Relaxed structures from a DFT study of these cases:
- an inhibitor layer of tris(dimethylamino)(methyl)silane (bound by SiMe(NMe2)3 + H* → SiC5H15N2* + C2H7N) on amorphous SiO2 with 4.1 OH per nm²
- a full inhibitor layer of tris(dimethylamino)(methyl)silane (bound by SiMe(NMe2)3 + H* → SiC5H15N2* + C2H7N) on amorphous SiO2 with 4.1 OH per nm²

They can include metastable forms and reference structures, such as a clean host or a free molecule. Learned potentials proposed many of the starting structures, and made any amorphous part.

A slab (H12O60Si29), relaxed in r2SCAN+rVV10 with the first 34 atoms held:
101
Lattice="12.0481 0 0 -0.1842 12.0409 0 0 0 27.5" pbc="T T F"
H 6.495 8.504 6
H 1.397 2.37 6.221
H 5.891 4.253 6.189
H 11.44 11.547 6.235
O 0.269 11.591 6.618
O 0.771 2.226 6.933
O 8.161 3.645 7.092
H 10.633 4.226 7.212
Si 6.606 3.958 7.436
Si 6.571 8.685 7.449
Si 0.771 0.764 7.654
O 7.192 10.182 7.743
H 2.94 4.14 7.884
Si 9.444 3.98 8.027
O 5.941 2.668 8.148
O 7.549 7.546 8.092
O 5.076 8.57 8.086
O 2.237 0.405 8.21
O 6.488 5.182 8.481
O 9.145 0.083 8.704
O 11.695 0.874 8.784
O 9.067 5.368 8.81
O 3.884 10.753 8.875
O 9.703 2.679 8.951
Si 7.654 6.183 8.968
Si 7.948 10.878 9
Si 3.326 0.06 9.347
Si 10.2 1.178 9.301
Si 4.285 9.267 9.312
O 8.806 9.659 9.647
O 2.968 8.441 9.835
O 6.863 11.426 10.101
O 5.329 9.28 10.562
O 2.308 11.819 10.685
Si 3.015 4.294 9.33
O 3.006 5.89 9.46
O 4.47 1.166 9.661
Si 5.367 2.516 9.67
O 4.385 3.749 9.987
O 1.808 3.59 10.157
O 7.321 6.42 10.536
Si 2.852 7.02 10.572
O 6.529 2.625 10.811
O 10.355 1.096 10.902
Si 9.199 9.472 11.214
O 1.409 6.788 11.283
O 10.687 9.993 11.495
O 11.731 3.279 11.555
O 4.137 7.027 11.574
Si 1.299 3.308 11.671
O 9.002 7.96 11.715
Si 7.109 11.491 11.704
O 9.044 3.181 11.777
Si 10.453 2.363 11.916
Si 4.962 8.4 11.91
O 7.968 0.862 12.031
Si 7.61 2.435 12.011
Si 7.656 7.083 11.965
Si 2.014 0.28 12.143
O 8.184 10.363 12.103
O 1.948 1.913 12.22
O 0.34 11.776 12.378
O 6.408 7.998 12.49
O 1.696 4.569 12.649
Si 1.185 6.118 12.748
O 5.868 11.32 12.726
O 3.964 9.254 12.846
Si 11.431 10.566 12.809
O 7.941 6.05 13.168
O 2.774 11.625 13.267
O 10.729 1.825 13.406
O 11.723 6.135 13.359
O 0.231 9.302 13.355
O 7.135 2.754 13.524
O 1.972 7.168 13.721
O 10.37 11.21 13.879
Si 3.375 10.277 13.954
Si 1.179 8.452 14.365
Si 5.958 11.274 14.378
Si 10.31 0.69 14.468
H 8.016 10.403 14.47
Si 8.241 6.457 14.727
O 8.751 0.925 14.803
Si 11.202 6.608 14.844
O 9.708 7.181 14.754
Si 7.392 1.844 14.875
O 2.284 9.501 14.88
O 7.142 10.259 14.852
O 4.581 10.666 14.937
O 6.231 0.724 14.952
H 7.036 8.337 15.137
O 7.117 7.398 15.368
O 0.158 7.761 15.426
O 8.353 5.102 15.621
O 11.264 0.934 15.753
H 9.252 4.933 15.946
O 11.114 5.334 15.86
H 11.878 4.78 16.032
H 7.546 3.693 16.065
O 7.326 2.748 16.185
H 11.214 0.326 16.491
